Relaxed crystal structures

IrBe5 (F-43m), relaxed in r2SCAN:
{"group": "F-43m", "cell": {"a": 5.933}, "sites": [["Ir", "4a", 0, 0, 0], ["Be", "4c", 0.25, 0.25, 0.25], ["Be", "16e", 0.6252, 0.6252, 0.6252]]}

Re7Ir (P-6m2), relaxed in r2SCAN:
{"group": "P-6m2", "cell": {"a": 5.52, "c": 4.421}, "sites": [["Ir", "1a", 0, 0, 0], ["Re", "3j", 0.4978, 0.5022, 0], ["Re", "1f", "2/3", "1/3", 0.5], ["Re", "3k", 0.1673, 0.8327, 0.5]]}

Tc7Ir (P-6m2), relaxed in r2SCAN:
{"group": "P-6m2", "cell": {"a": 5.48, "c": 4.355}, "sites": [["Ir", "1a", 0, 0, 0], ["Tc", "3j", 0.4984, 0.5016, 0], ["Tc", "1f", "2/3", "1/3", 0.5], ["Tc", "3k", 0.168, 0.832, 0.5]]}

Re7Ir (P63/mmc), relaxed in r2SCAN:
{"group": "P6_3/mmc", "cell": {"a": 5.51, "c": 8.877}, "sites": [["Ir", "2c", "1/3", "2/3", 0.25], ["Re", "6h", 0.8319, 0.6638, 0.25], ["Re", "2a", 0, 0, 0], ["Re", "6g", 0.5, 0, 0]]}

Re7Ir (Pmma), relaxed in r2SCAN:
{"group": "Pmma", "cell": {"a": 4.416, "b": 5.53, "c": 9.563}, "sites": [["Ir", "2e", 0.25, 0, 0.3338], ["Re", "2f", 0.25, 0.5, 0.3367], ["Re", "2e", 0.25, 0, 0.8342], ["Re", "2f", 0.25, 0.5, 0.8344], ["Re", "4k", 0.25, 0.2536, 0.5816], ["Re", "4k", 0.25, 0.2479, 0.0837]]}

Re7Ir (P-3m1), relaxed in r2SCAN:
{"group": "P-3m1", "cell": {"a": 5.522, "c": 8.839}, "sites": [["Ir", "2d", "1/3", "2/3", 0.1246], ["Re", "6i", 0.8364, 0.1636, 0.1237], ["Re", "2d", "1/3", "2/3", 0.6244], ["Re", "6i", 0.8329, 0.1671, 0.6263]]}
